Relaxed structures from a DFT study of interstitial H near the interface of amorphous Al2O3 on amorphous InGaZn4O7

They can include metastable forms and reference structures, such as a clean host or a free molecule. Learned potentials proposed many of the starting structures, and made any amorphous part.

A periodic cell (Al104Ga22HIn22O310Zn88, net moment 1 μB), relaxed in HSE06:
547
Lattice="11 11 0 -11 11 0 0 0 25.5228" pbc="T T T"
Zn 3.555 4.383 0.045
Al -7.384 12.346 0.033
Al 3.616 12.353 0.036
Zn 3.569 15.402 0.024
O 5.496 14.855 0.147
Zn 0.556 1.347 0.177
O -2.431 7.77 0.168
Zn 0.545 12.272 0.183
O -5.504 14.871 0.178
O -2.437 18.77 0.175
Al -0.309 4.593 0.321
Zn 2.252 6.964 0.338
Al -0.334 15.622 0.333
Zn -0.473 7.92 0.42
Zn -5.908 8.642 0.363
Zn 5.098 8.639 0.363
Zn 2.244 17.998 0.376
Zn -0.479 18.911 0.393
Ga -4.354 11.501 0.492
Ga 6.643 11.5 0.495
O -4 9.731 0.565
O 6.991 9.728 0.567
In -3.438 16.838 0.643
In -3.413 5.839 0.66
O 3.207 8.83 0.759
O -7.797 8.855 0.768
O 2.994 5.616 1.424
O -4.982 7.206 1.413
O 6.016 7.207 1.425
Zn -2.381 13.289 1.422
Zn 8.62 13.301 1.41
O 3.008 16.623 1.415
O -7.049 12.86 1.692
O 3.968 12.852 1.695
O -0.564 1.561 1.821
O -0.55 12.551 1.815
O -3.233 3.989 2.05
O -0.129 4.484 2.104
O 0.862 7.612 2.087
In -3.251 8.461 2.103
In 7.752 8.455 2.107
O -4.133 12.363 2.1
O 6.874 12.364 2.1
O -3.222 14.982 2.055
O -0.095 15.467 2.088
O 0.877 18.604 2.083
In -5.281 14.199 2.261
In 5.718 14.195 2.256
Zn -6.529 6.527 2.374
Zn 4.462 6.527 2.376
O -2.32 17.592 2.549
Zn 1.358 5.714 2.565
O -2.336 6.596 2.551
Zn -8.632 8.91 2.609
Zn 2.366 8.902 2.601
Zn 1.379 16.704 2.565
Zn -0.265 10.899 2.816
Zn 10.717 10.905 2.797
O -1.466 9.371 2.945
O -1.462 20.366 2.945
O -9.322 10.689 3.044
O 1.689 10.685 3.028
Ga -7.946 11.965 3.049
Zn 0.337 2.804 3.148
Ga 3.061 11.957 3.051
Zn 0.346 13.796 3.15
O 4.873 4.88 3.308
O 4.874 15.876 3.302
Zn -0.515 7.701 3.533
Zn -0.513 18.691 3.519
In -2.064 4.828 3.633
O -7.204 7.916 3.615
O 3.793 7.918 3.617
O -4.047 9.583 3.63
O 6.958 9.579 3.633
In -2.074 15.829 3.641
O 2.178 2.454 3.795
O -6.6 11.019 3.844
O 4.41 11.014 3.846
O 2.187 13.448 3.793
Zn -4.694 11.646 3.851
Zn 6.314 11.646 3.851
O 1.955 5.468 4.44
Zn -5.713 8.943 4.439
Zn 5.283 8.949 4.439
O -5.451 13.546 4.358
O 5.548 13.544 4.359
O 1.962 16.464 4.441
In 3.437 3.867 4.63
Ga -2.366 10.006 4.588
Ga 8.639 10.004 4.591
In 3.444 14.86 4.631
O -0.79 3.405 4.676
O -0.786 14.411 4.667
Zn -5.245 5.715 4.833
O -0.729 11.16 4.791
O 10.27 11.159 4.785
Zn -5.249 16.721 4.84
O 0.914 8.374 4.862
O 0.92 19.377 4.853
O -1.043 6.304 5.024
O -1.041 17.307 5.026
Zn 2.603 7.32 5.074
Zn 2.608 18.317 5.073
Zn -9.987 10.322 5.196
O -3.421 5.017 5.277
Zn 0.992 10.31 5.255
O -3.425 16.019 5.284
O -3.333 11.419 5.356
O 7.668 11.417 5.358
O -4.658 7.366 5.559
O 6.344 7.37 5.563
In 0.385 4.833 5.733
Zn -6.744 11.473 5.729
Zn 4.263 11.479 5.728
In 0.388 15.836 5.732
O -2.08 8.624 5.77
O -2.08 19.627 5.78
Ga -2.882 6.861 5.904
Zn -1.589 12.529 5.948
Zn 9.414 12.533 5.943
Ga -2.881 17.863 5.91
O 4.635 4.639 6.086
O 4.64 15.639 6.085
O -5.917 9.741 6.198
O 5.079 9.741 6.203
O -8.596 11.226 6.207
O 2.412 11.234 6.21
In -4.557 14.22 6.183
In 6.448 14.22 6.183
In -0.268 7.927 6.594
In -0.258 18.936 6.584
O 1.799 3.588 6.678
O 1.8 14.591 6.678
O 3.24 7.731 6.847
O 3.241 18.73 6.847
Zn -4.374 10.804 6.912
Zn 6.628 10.802 6.915
Zn 1.515 1.664 7.036
O -5.63 12.458 7.022
O 5.375 12.46 7.026
Zn 1.518 12.668 7.038
O -2.814 13.46 7.144
O 8.188 13.459 7.145
Zn -5.681 8.131 7.231
Zn 5.324 8.131 7.234
O 0.558 6.16 7.422
Zn 2.78 9.592 7.449
O 0.558 17.164 7.418
O 0.731 9.488 7.451
Zn -8.235 9.59 7.452
O 0.735 20.469 7.482
O -0.302 1.47 7.603
O -0.3 12.473 7.602
O -2.265 6.913 7.725
O -2.273 17.906 7.731
Zn 4.683 5.117 7.975
Zn 4.684 16.119 7.973
Zn 2.326 6.788 8.238
O -4.746 15.045 8.19
O 6.256 15.047 8.19
Zn 2.322 17.792 8.239
Ga 1.969 3.837 8.532
O -5.398 6.76 8.539
O 5.598 6.758 8.542
O 6.765 9.649 8.454
O -4.235 9.653 8.453
Ga 1.969 14.841 8.532
Zn -1.297 2.861 8.554
Zn 0.043 10.83 8.649
Zn -6.764 12.186 8.582
Zn 4.237 12.188 8.584
Zn -1.296 13.864 8.554
Zn 0.039 21.828 8.65
Zn -3.689 5.632 8.837
Zn -4.005 13.372 8.806
Zn 6.994 13.372 8.806
Zn -3.691 16.632 8.836
O -7.165 10.303 8.924
O 3.837 10.306 8.929
O -8.443 13.123 8.898
O 2.558 13.127 8.901
Zn -0.749 5.722 8.964
Zn -0.753 16.727 8.959
O 3.114 5.125 9.118
In -2.673 8.518 9.136
In 8.331 8.515 9.137
O 3.116 16.127 9.117
O -2.21 4.471 9.348
O -2.212 15.472 9.35
O 0.397 4.012 9.43
O 0.396 15.017 9.426
O -1.491 10.125 9.698
O 9.505 10.126 9.702
O 2.354 7.748 9.854
O -5.315 12.408 9.936
O 5.687 12.409 9.938
O 2.36 18.742 9.86
Zn -5.295 10.246 10.096
Zn 5.706 10.244 10.098
O -2.439 13.046 10.08
O 8.561 13.045 10.083
O -0.541 7.125 10.277
O -9.826 10.966 10.257
O 1.176 10.965 10.256
O -0.543 18.125 10.277
O -3.457 7.096 10.414
Zn -5.467 7.28 10.402
Zn 5.534 7.279 10.405
O -3.458 18.097 10.417
In -8.149 9.614 10.693
In 2.853 9.614 10.696
Ga -2.429 11.374 10.823
Ga 8.567 11.374 10.828
In -8.855 12.691 10.981
In 2.147 12.691 10.983
Ga -2.573 3.68 11.114
Ga 1.098 7.264 11.071
Ga -2.576 14.681 11.114
Ga 1.096 18.265 11.071
Zn 3.476 5.103 11.239
O -6.235 8.846 11.243
O 4.765 8.845 11.246
Zn 3.475 16.104 11.238
Zn 0.41 4.401 11.395
Zn -0.212 9.97 11.403
O -3.818 10.39 11.372
O 7.177 10.393 11.381
Ga -5.596 13.472 11.399
Ga 5.407 13.471 11.402
O -4.393 14.892 11.367
O 6.609 14.892 11.365
Zn 0.406 15.404 11.391
Zn -0.213 20.971 11.403
O -7.297 14.18 11.494
O 3.706 14.181 11.499
Zn -2.012 6.96 11.732
Zn -2.013 17.96 11.734
O -7.519 11.316 11.823
O 3.481 11.316 11.827
O -1.398 4.934 11.851
O -6.05 6.145 11.948
O -1.402 15.934 11.852
O 4.95 6.144 11.951
O 1.205 8.814 12.048
O 1.202 19.815 12.048
O 1.714 5.771 12.056
O 1.711 16.771 12.055
O 0.733 2.657 12.162
O -1.202 11.43 12.169
O 9.797 11.43 12.172
O 0.732 13.66 12.158
O -1.586 8.656 12.654
O -1.589 19.655 12.657
Zn -4.527 5.299 12.785
Zn -4.528 16.299 12.79
O -2.533 2.637 12.899
O -2.535 13.635 12.895
Zn -6.264 7.854 12.982
Zn 4.738 7.853 12.986
Zn -3.247 9.588 13.03
Zn 7.751 9.585 13.035
Ga -0.807 1.974 13.128
O -5.371 12.635 13.138
O 5.632 12.633 13.141
Ga -0.807 12.976 13.125
Al -6.885 11.538 13.423
Al 4.118 11.537 13.426
O -2.997 6.241 13.616
O -2.999 17.24 13.624
Zn 0.03 8.584 13.699
Zn 0.028 19.586 13.7
Zn -1.33 5.288 13.803
Zn -1.333 16.285 13.804
O 3.015 7.539 13.889
O 3.012 18.54 13.884
Al 2.016 6.075 14.039
Al 2.011 17.077 14.037
O -4.654 8.333 14.105
O 6.344 8.327 14.115
Ga -3.881 13.42 14.119
Ga 7.12 13.42 14.123
Zn -6.686 14.253 14.096
Zn 4.314 14.255 14.092
Zn 1.567 2.698 14.157
O 2.737 4.436 14.239
O 0.233 6.675 14.239
Zn 1.568 13.698 14.154
O 2.733 15.437 14.234
O 0.226 17.675 14.237
O -6.769 9.992 14.342
O 4.232 9.991 14.347
O -7.814 12.665 14.291
O 3.188 12.666 14.292
O -4.81 15.066 14.35
O 6.191 15.067 14.344
O 0.192 1.252 14.433
O -0.448 3.745 14.4
O 0.198 12.251 14.425
O -0.454 14.74 14.401
O -3.782 10.644 14.614
O 7.22 10.635 14.624
O 1.246 9.635 14.848
O 1.244 20.636 14.849
Al -8.14 8.926 14.949
Al -3.43 7.32 14.975
Al 2.862 8.925 14.953
Al -3.43 18.316 14.986
Al -5.204 9.767 15.254
Al 5.795 9.762 15.264
Al -10.629 11.007 15.571
Al 0.374 11.009 15.566
O -1.962 7.834 15.846
O -3.198 12.89 15.772
O 7.801 12.885 15.777
O -1.962 18.831 15.859
O 4.352 5.691 16.022
O 1.83 6.01 15.994
O -1.279 10.427 15.965
O 9.721 10.423 15.98
Al -2.868 11.183 15.986
Al 8.131 11.178 15.996
O 4.348 16.694 16.008
O 1.824 17.013 15.989
Al -0.23 3.786 16.117
Al 0.199 6.713 16.061
Al -0.235 14.782 16.117
Al 2.964 15.446 16.146
Al -5.1 15.774 16.068
Al 5.898 15.779 16.06
Al 0.19 17.713 16.06
Al 2.967 4.442 16.155
O -4.186 6.378 16.231
O -6.407 14.244 16.171
O 4.597 14.247 16.168
O -4.178 17.371 16.245
O 1.5 3.264 16.268
O 1.499 14.265 16.265
O -0.891 5.429 16.593
O -7.815 8.415 16.592
O 3.185 8.416 16.596
O -5.667 11.165 16.558
O 5.338 11.163 16.564
O -0.896 16.424 16.594
O -4.636 8.902 16.699
O 6.354 8.893 16.71
O -3.6 4.162 16.977
Al -1.266 8.967 16.968
O -3.602 15.155 16.99
Al -1.269 19.963 16.987
O 0.334 8.193 17.07
O -10.088 11.551 17.069
O 0.913 11.55 17.065
Al -6.159 12.781 17.119
Al 4.848 12.783 17.117
O 0.332 19.19 17.072
O -1.147 2.888 17.247
O -1.147 13.878 17.249
Al 3.515 6.492 17.416
Al 3.514 17.498 17.404
Al 1.622 2.009 17.539
Al -2.447 5.369 17.543
Al 1.625 13.008 17.535
Al -3.034 13.535 17.528
Al 7.969 13.545 17.525
Al -2.452 16.369 17.549
O -3.261 11.012 17.727
O 7.741 10.994 17.736
Al -4.575 7.458 17.79
Al 6.425 7.453 17.808
Al 1.925 8.652 17.833
Al 1.921 19.649 17.828
O 3.069 4.731 17.94
O -7.713 12.533 17.948
O 3.291 12.535 17.942
O 3.072 15.737 17.926
Al -4.916 10.243 17.974
Al 6.084 10.239 17.983
O -4.831 13.335 18.212
O 6.177 13.339 18.209
O -5.973 6.562 18.432
O 5.024 6.559 18.448
O -3.215 6.6 18.566
O 2.42 7.198 18.627
O -3.216 17.593 18.583
O 2.426 18.201 18.626
O -1.517 9.43 18.667
O -1.515 20.417 18.69
O -8.797 10.03 18.839
O 2.218 10.038 18.837
O 1.094 2.947 18.932
O 1.099 13.95 18.928
Al -0.802 3.075 19.102
O -1.833 4.575 19.097
O -5.007 8.819 19.075
O 5.99 8.819 19.089
O -2.208 12.898 19.09
O 8.795 12.894 19.081
Al -0.799 14.073 19.1
O -1.825 15.575 19.101
Al -2.06 11.137 19.237
Al 8.944 11.133 19.242
Al -7.678 11.329 19.245
Al 3.332 11.339 19.246
O -5.919 11.122 19.317
O 5.091 11.131 19.321
Al 2.508 4.191 19.494
Al 2.522 15.194 19.478
Al -5.261 14.101 19.72
Al 5.744 14.101 19.719
O -4.543 4.694 20.052
O 1.134 5.301 20.069
Al -2.817 5.629 20.149
Al -5.798 5.938 20.072
Al 5.191 5.934 20.09
O 0.733 8.416 20.145
Al -0.993 8.504 20.059
O -7.055 14.117 20.11
O 3.949 14.115 20.087
O -4.548 15.692 20.067
O 1.156 16.301 20.065
Al -1.01 19.493 20.098
O -0.321 11.255 20.249
Al -2.815 16.601 20.171
O 0.722 19.402 20.16
Al 2.029 6.96 20.332
O 10.674 11.259 20.261
Al 2.038 17.969 20.332
Al -9.828 10.142 20.422
Al 1.181 10.151 20.414
O -1.657 6.994 20.463
O -3.252 10.798 20.545
O -1.699 17.993 20.507
O 3.567 5.583 20.639
Al -5.943 8.645 20.566
Al 5.049 8.643 20.577
O 7.757 10.814 20.559
O 3.587 16.581 20.632
Al -4.898 11.343 20.843
O -8.554 11.416 20.782
O 2.453 11.422 20.785
O -0.476 3.034 20.941
Al 6.106 11.35 20.857
O -0.463 14.033 20.942
O -7.671 8.338 20.97
O 3.318 8.336 20.973
O -5.095 13.062 21.137
O 5.89 13.069 21.144
O -5.132 7.159 21.186
O 5.856 7.156 21.203
Al 0.558 4.37 21.418
Al 0.594 15.358 21.404
O -1.485 9.185 21.637
Al -0.253 1.432 21.664
O -5.691 9.988 21.656
O 5.294 9.997 21.657
Al -0.263 12.425 21.657
O -1.47 20.206 21.662
Al -6.728 13.63 21.845
Al 4.236 13.643 21.833
O 2.169 3.775 22.038
O -2.636 5.556 22.02
O 2.223 14.744 22.016
O -2.575 16.459 22.049
O 1.83 6.645 22.134
O 1.865 17.647 22.133
Al -1.97 7.302 22.183
Al -2.609 10.475 22.218
Al 8.411 10.498 22.225
Al -1.967 18.209 22.242
O -10.045 10.077 22.353
O 0.945 10.086 22.352
Al 3.274 5.336 22.506
O -1.777 12.098 22.484
O 9.241 12.133 22.527
Al 3.303 16.341 22.496
Al -8.647 11.321 22.57
Al 2.347 11.324 22.574
Al -8.003 8.071 22.741
Al 2.974 8.07 22.737
O -7.038 12.15 22.764
O 3.941 12.172 22.785
O -6.306 15.082 22.82
O 4.715 15.077 22.82
O 1.071 1.619 22.922
O 1.063 12.625 22.921
O -0.132 15.842 22.946
O -0.226 4.831 22.953
O -3.362 7.934 23.009
O 7.644 7.879 23.035
O -4.154 11.319 23.005
O 6.837 11.333 22.987
Al -5.014 7.213 23.081
Al 5.965 7.208 23.094
O -6.772 6.824 23.156
O 4.2 6.83 23.159
Al -2.051 4.595 23.337
O -0.564 7.502 23.267
Al -1.987 15.429 23.34
O -0.545 18.493 23.275
Al -0.394 20.31 23.343
Al -0.386 9.316 23.358
Al -5.921 10.572 23.378
Al 5.069 10.574 23.379
O -3.514 14.353 23.419
O 7.56 14.383 23.397
O -7.735 9.85 23.474
O 3.258 9.85 23.473
Al 7.902 12.664 23.545
Al 0.813 6.361 23.643
Al -3.071 12.657 23.556
Al 0.846 17.36 23.639
Al 1.646 14.278 23.728
Al 1.644 3.267 23.759
O -2.033 9.945 23.885
O 8.95 9.946 23.891
Al -4.983 15.211 24.013
Al 6.044 15.212 24
O 2.272 5.095 24.085
O -5.241 8.866 24.082
O 5.761 8.872 24.074
H -0.894 13.935 24.09
O 2.293 16.077 24.069
O -4.458 5.873 24.218
O 1.93 7.877 24.206
O -4.523 16.879 24.242
O 1.96 18.865 24.213
Al -3.299 8.895 24.548
Al 7.697 8.884 24.546
O -7.997 13.733 24.759
O 2.924 13.738 24.821
Al -8.88 9.575 24.984
Al 2.127 9.567 24.99
O 0.284 14.138 25.022
O 0.384 3.169 25.078
O -1.923 4.751 25.117
O 0.302 9.56 25.07
O -5.953 11.414 25.077
O 5.047 11.423 25.072
O -1.931 15.787 25.116
O 0.3 20.536 25.054
O -2.956 12.448 25.28
O 8.015 12.476 25.267
O 0.345 6.162 25.412
O 0.368 17.155 25.41
O -8.829 11.32 25.491
O 2.185 11.309 25.494
